Relaxed structures: P63/mmc WSe2(0001) on P-3m1 BaMg2As2(0001)

13 cells of WSe2(0001) on 7 of BaMg2As2(0001), with [52-70] along [5-4-10]; the film is strained by −0.6% and −0.6% in the plane and +0.6% along its normal. The learned potential PET-MAD placed the film on the substrate, for up to three pairs of terminations. DFT then relaxed up to 6 Å on each side of the interface, with the rest of the substrate held and the rest of the film rigid, and the same atoms of each slab alone.

The interface (42 As, 21 Ba, 42 Mg, 104 Se and 52 W atoms), relaxed in r2SCAN+rVV10:
261
Lattice="-2.234 11.6083 0 -8.9361 -7.7389 0 0 0 60.48" pbc="T T F"
Mg -8.941 -2.578 6.688
Mg -4.473 -2.578 6.688
Mg -6.707 1.292 6.688
Mg -2.239 1.292 6.688
Mg -8.941 5.161 6.688
Mg -4.473 5.161 6.688
Mg -2.239 9.03 6.688
As -8.939 -5.159 7.265
As -6.705 -1.289 7.265
As -2.237 -1.289 7.265
As -8.939 2.58 7.265
As -4.471 2.58 7.265
As -6.705 6.449 7.265
As -2.237 6.449 7.265
Ba -8.934 -7.734 9.462
Ba -6.7 -3.865 9.462
Ba -8.934 0.005 9.462
Ba -4.466 0.005 9.462
Ba -6.7 3.874 9.462
Ba -2.232 3.874 9.462
Ba -4.466 7.744 9.462
As -8.936 -2.58 11.568
As -4.468 -2.58 11.568
As -6.702 1.29 11.568
As -2.234 1.29 11.568
As -8.936 5.159 11.568
As -4.468 5.159 11.568
As -2.234 9.029 11.568
Mg -8.936 -5.159 12.367
Mg -6.702 -1.29 12.367
Mg -2.234 -1.29 12.367
Mg -8.936 2.58 12.367
Mg -4.468 2.58 12.367
Mg -6.702 6.449 12.367
Mg -2.234 6.449 12.367
Mg -8.936 -2.58 14.264
Mg -4.468 -2.58 14.264
Mg -6.702 1.29 14.264
Mg -2.234 1.29 14.264
Mg -8.936 5.159 14.264
Mg -4.468 5.159 14.264
Mg -2.234 9.029 14.264
As -8.936 -5.159 15.062
As -6.702 -1.29 15.062
As -2.234 -1.29 15.062
As -8.936 2.58 15.062
As -4.468 2.58 15.062
As -6.702 6.449 15.062
As -2.234 6.449 15.062
Ba -6.702 -3.869 17.18
Ba -8.936 0 17.18
Ba -4.468 0 17.18
Ba 0 0 17.18
Ba -6.702 3.869 17.18
Ba -2.234 3.869 17.18
Ba -4.468 7.739 17.18
As -8.936 -2.58 19.297
As -4.468 -2.58 19.297
As -6.702 1.29 19.297
As -2.234 1.29 19.297
As -8.936 5.159 19.297
As -4.468 5.159 19.297
As -2.234 9.029 19.297
Mg -8.936 -5.159 20.095
Mg -6.702 -1.29 20.095
Mg -2.234 -1.29 20.095
Mg -8.936 2.58 20.095
Mg -4.468 2.58 20.095
Mg -6.702 6.449 20.095
Mg -2.234 6.449 20.095
Mg -8.936 -2.58 21.993
Mg -4.468 -2.58 21.993
Mg -6.702 1.29 21.993
Mg -2.234 1.29 21.993
Mg -8.936 5.159 21.993
Mg -4.468 5.159 21.993
Mg -2.234 9.029 21.993
As -8.936 -5.159 22.791
As -6.702 -1.29 22.791
As -2.234 -1.29 22.791
As -8.936 2.58 22.791
As -4.468 2.58 22.791
As -6.702 6.449 22.791
As -2.234 6.449 22.791
Ba -6.707 -3.867 24.912
Ba -8.937 -0.008 24.911
Ba -4.467 0 24.898
Ba -11.169 3.869 24.898
Ba -6.703 3.87 24.909
Ba -2.228 3.872 24.911
Ba -4.47 7.738 24.896
As -4.465 -2.572 27.038
As -2.224 1.282 27.042
As -2.244 9.024 27.034
As -8.936 -2.581 27.098
As -6.703 1.285 27.075
As -8.938 5.161 27.075
As -4.465 5.161 27.07
Mg -8.94 -5.176 27.723
Mg -6.684 -1.292 27.723
Mg -2.232 -1.294 27.71
Mg -8.966 2.567 27.704
Mg -4.444 2.563 27.7
Mg -6.695 6.479 27.709
Mg -2.247 6.464 27.723
Se -7.349 -3.768 30.563
Se -2.192 -1.374 30.558
Se -5.485 -1.074 30.568
Se -8.71 -0.777 30.569
Se -0.286 1.325 30.565
Se -3.593 1.628 30.585
Se -6.83 1.913 30.633
Se -10.055 2.204 30.582
Se -1.682 4.28 30.566
Se -4.955 4.561 30.626
Se -8.19 4.862 30.624
Se -3.035 7.228 30.564
Se -6.329 7.514 30.577
W -5.632 -2.969 32.241
W -8.893 -2.668 32.241
W -3.75 -0.279 32.229
W -10.261 0.309 32.244
W -1.85 2.396 32.246
W -4.596 8.333 32.22
W -2.695 11.032 32.225
W -7.509 -5.642 32.267
W -7.009 0.018 32.276
W -5.119 2.692 32.314
W -8.37 2.992 32.311
W -3.224 5.358 32.267
W -6.486 5.657 32.304
Se -7.346 -3.748 33.924
Se -2.19 -1.38 33.884
Se -5.448 -1.087 33.919
Se -8.733 -0.789 33.928
Se -0.306 1.296 33.916
Se -3.549 1.58 33.936
Se -10.12 2.19 33.932
Se -1.665 4.272 33.926
Se -3.052 7.263 33.912
Se -6.306 7.574 33.926
Se -6.835 1.883 33.983
Se -4.926 4.582 33.976
Se -8.214 4.885 33.975
Se -7.517 -5.646 37.192
Se -5.626 -2.967 37.192
Se -8.891 -2.67 37.192
Se -3.736 -0.288 37.192
Se -7.001 0.009 37.192
Se -10.266 0.307 37.192
Se -1.846 2.391 37.192
Se -5.111 2.688 37.192
Se -8.376 2.986 37.192
Se -3.22 5.367 37.192
Se -6.486 5.665 37.192
Se -4.595 8.344 37.192
Se -2.705 11.022 37.192
W -7.345 -3.761 38.866
W -2.189 -1.379 38.866
W -5.454 -1.082 38.866
W -8.72 -0.784 38.866
W -0.299 1.299 38.866
W -3.564 1.597 38.866
W -6.829 1.895 38.866
W -10.094 2.192 38.866
W -1.674 4.276 38.866
W -4.939 4.573 38.866
W -8.204 4.871 38.866
W -3.048 7.252 38.866
W -6.314 7.55 38.866
Se -7.517 -5.646 40.54
Se -5.627 -2.967 40.54
Se -8.892 -2.669 40.54
Se -3.736 -0.288 40.54
Se -7.001 0.009 40.54
Se -10.266 0.307 40.54
Se -1.846 2.391 40.54
Se -5.111 2.688 40.54
Se -8.376 2.986 40.54
Se -3.221 5.367 40.54
Se -6.486 5.665 40.54
Se -4.596 8.344 40.54
Se -2.705 11.022 40.54
Se -7.347 -3.764 43.774
Se -2.191 -1.383 43.774
Se -5.456 -1.085 43.774
Se -8.722 -0.787 43.774
Se -0.301 1.296 43.774
Se -3.566 1.594 43.774
Se -6.831 1.892 43.774
Se -10.096 2.189 43.774
Se -1.676 4.273 43.774
Se -4.941 4.57 43.774
Se -8.206 4.868 43.774
Se -3.051 7.249 43.774
Se -6.316 7.547 43.774
W -7.519 -5.649 45.448
W -5.628 -2.971 45.448
W -8.894 -2.673 45.448
W -3.738 -0.292 45.448
W -7.003 0.006 45.448
W -10.268 0.304 45.448
W -1.848 2.387 45.448
W -5.113 2.685 45.448
W -8.378 2.982 45.448
W -3.223 5.364 45.448
W -6.488 5.661 45.448
W -4.597 8.34 45.448
W -2.707 11.019 45.448
Se -7.347 -3.764 47.122
Se -2.192 -1.383 47.122
Se -5.457 -1.085 47.122
Se -8.722 -0.787 47.122
Se -0.301 1.296 47.122
Se -3.566 1.594 47.122
Se -6.832 1.892 47.122
Se -10.097 2.189 47.122
Se -1.676 4.273 47.122
Se -4.941 4.57 47.122
Se -8.206 4.868 47.122
Se -3.051 7.249 47.122
Se -6.316 7.547 47.122
Se -7.511 -5.649 50.434
Se -5.62 -2.97 50.434
Se -8.886 -2.673 50.434
Se -3.73 -0.291 50.434
Se -6.995 0.006 50.434
Se -10.26 0.304 50.434
Se -1.84 2.387 50.434
Se -5.105 2.685 50.434
Se -8.37 2.983 50.434
Se -3.215 5.364 50.434
Se -6.48 5.661 50.434
Se -4.589 8.34 50.434
Se -2.699 11.019 50.434
W -7.339 -3.764 52.102
W -2.184 -1.382 52.102
W -5.449 -1.085 52.102
W -8.714 -0.787 52.102
W -0.293 1.296 52.102
W -3.559 1.594 52.102
W -6.824 1.892 52.102
W -10.089 2.189 52.102
W -1.668 4.273 52.102
W -4.933 4.571 52.102
W -8.198 4.868 52.102
W -3.043 7.249 52.102
W -6.308 7.547 52.102
Se -7.51 -5.647 53.773
Se -5.62 -2.968 53.773
Se -8.885 -2.67 53.773
Se -3.729 -0.289 53.773
Se -6.994 0.009 53.773
Se -10.259 0.306 53.773
Se -1.839 2.39 53.773
Se -5.104 2.688 53.773
Se -8.369 2.985 53.773
Se -3.214 5.366 53.773
Se -6.479 5.664 53.773
Se -4.588 8.343 53.773
Se -2.698 11.022 53.773

The strained slab of P63/mmc WSe2(0001) alone (104 Se and 52 W atoms), relaxed in r2SCAN+rVV10:
156
Lattice="-2.234 11.6083 0 -8.9361 -7.7389 0 0 0 38.4" pbc="T T F"
Se -7.336 -3.76 7.599
Se -2.181 -1.378 7.599
Se -5.446 -1.081 7.599
Se -8.711 -0.783 7.599
Se -0.291 1.3 7.599
Se -3.555 1.598 7.599
Se -6.821 1.896 7.599
Se -10.086 2.193 7.599
Se -1.665 4.277 7.599
Se -4.93 4.574 7.599
Se -8.195 4.872 7.599
Se -3.04 7.253 7.599
Se -6.305 7.551 7.599
W -7.508 -5.645 9.271
W -5.617 -2.966 9.271
W -8.883 -2.668 9.271
W -3.727 -0.287 9.271
W -6.992 0.01 9.271
W -10.257 0.308 9.271
W -1.837 2.392 9.271
W -5.102 2.689 9.271
W -8.367 2.987 9.271
W -3.212 5.368 9.271
W -6.477 5.666 9.271
W -4.586 8.345 9.271
W -2.696 11.024 9.271
Se -7.336 -3.76 10.945
Se -2.181 -1.379 10.945
Se -5.446 -1.081 10.945
Se -8.711 -0.783 10.945
Se -0.29 1.301 10.945
Se -3.556 1.598 10.945
Se -6.82 1.896 10.945
Se -10.086 2.193 10.945
Se -1.665 4.277 10.945
Se -4.93 4.574 10.945
Se -8.195 4.872 10.945
Se -3.04 7.253 10.945
Se -6.305 7.551 10.945
Se -7.522 -5.642 14.234
Se -5.631 -2.963 14.234
Se -8.896 -2.665 14.234
Se -3.741 -0.284 14.234
Se -7.006 0.014 14.234
Se -10.271 0.311 14.234
Se -1.851 2.395 14.234
Se -5.116 2.692 14.234
Se -8.381 2.99 14.234
Se -3.225 5.371 14.234
Se -6.49 5.669 14.234
Se -4.6 8.348 14.234
Se -2.71 11.027 14.234
W -7.35 -3.757 15.908
W -2.194 -1.375 15.908
W -5.459 -1.078 15.908
W -8.724 -0.78 15.908
W -0.304 1.304 15.908
W -3.569 1.601 15.908
W -6.834 1.899 15.908
W -10.099 2.196 15.908
W -1.679 4.28 15.908
W -4.944 4.578 15.908
W -8.209 4.875 15.908
W -3.053 7.256 15.908
W -6.319 7.554 15.908
Se -7.522 -5.642 17.582
Se -5.631 -2.963 17.582
Se -8.897 -2.665 17.582
Se -3.741 -0.284 17.582
Se -7.006 0.014 17.582
Se -10.271 0.311 17.582
Se -1.851 2.395 17.582
Se -5.116 2.692 17.582
Se -8.381 2.99 17.582
Se -3.226 5.371 17.582
Se -6.491 5.669 17.582
Se -4.6 8.348 17.582
Se -2.71 11.027 17.582
Se -7.352 -3.76 20.816
Se -2.196 -1.378 20.816
Se -5.461 -1.081 20.816
Se -8.726 -0.783 20.816
Se -0.306 1.3 20.816
Se -3.571 1.598 20.816
Se -6.836 1.896 20.816
Se -10.101 2.193 20.816
Se -1.681 4.277 20.816
Se -4.946 4.575 20.816
Se -8.211 4.872 20.816
Se -3.055 7.253 20.816
Se -6.321 7.551 20.816
W -7.524 -5.645 22.49
W -5.633 -2.966 22.49
W -8.898 -2.669 22.49
W -3.743 -0.288 22.49
W -7.008 0.01 22.49
W -10.273 0.308 22.49
W -1.853 2.391 22.49
W -5.118 2.689 22.49
W -8.383 2.987 22.49
W -3.228 5.368 22.49
W -6.493 5.665 22.49
W -4.602 8.344 22.49
W -2.712 11.023 22.49
Se -7.352 -3.759 24.164
Se -2.196 -1.378 24.164
Se -5.462 -1.081 24.164
Se -8.727 -0.783 24.164
Se -0.306 1.301 24.164
Se -3.571 1.598 24.164
Se -6.836 1.896 24.164
Se -10.101 2.194 24.164
Se -1.681 4.277 24.164
Se -4.946 4.575 24.164
Se -8.211 4.872 24.164
Se -3.056 7.253 24.164
Se -6.321 7.551 24.164
Se -7.516 -5.645 27.476
Se -5.625 -2.966 27.476
Se -8.89 -2.668 27.476
Se -3.735 -0.287 27.476
Se -7 0.01 27.476
Se -10.265 0.308 27.476
Se -1.845 2.392 27.476
Se -5.11 2.689 27.476
Se -8.375 2.987 27.476
Se -3.22 5.368 27.476
Se -6.485 5.666 27.476
Se -4.594 8.345 27.476
Se -2.704 11.023 27.476
W -7.344 -3.76 29.144
W -2.189 -1.378 29.144
W -5.454 -1.081 29.144
W -8.719 -0.783 29.144
W -0.298 1.301 29.144
W -3.564 1.598 29.144
W -6.829 1.896 29.144
W -10.094 2.193 29.144
W -1.673 4.277 29.144
W -4.938 4.575 29.144
W -8.203 4.872 29.144
W -3.048 7.253 29.144
W -6.313 7.551 29.144
Se -7.515 -5.642 30.815
Se -5.624 -2.964 30.815
Se -8.889 -2.666 30.815
Se -3.734 -0.285 30.815
Se -6.999 0.013 30.815
Se -10.264 0.311 30.815
Se -1.844 2.394 30.815
Se -5.109 2.692 30.815
Se -8.374 2.989 30.815
Se -3.219 5.371 30.815
Se -6.484 5.668 30.815
Se -4.593 8.347 30.815
Se -2.703 11.026 30.815
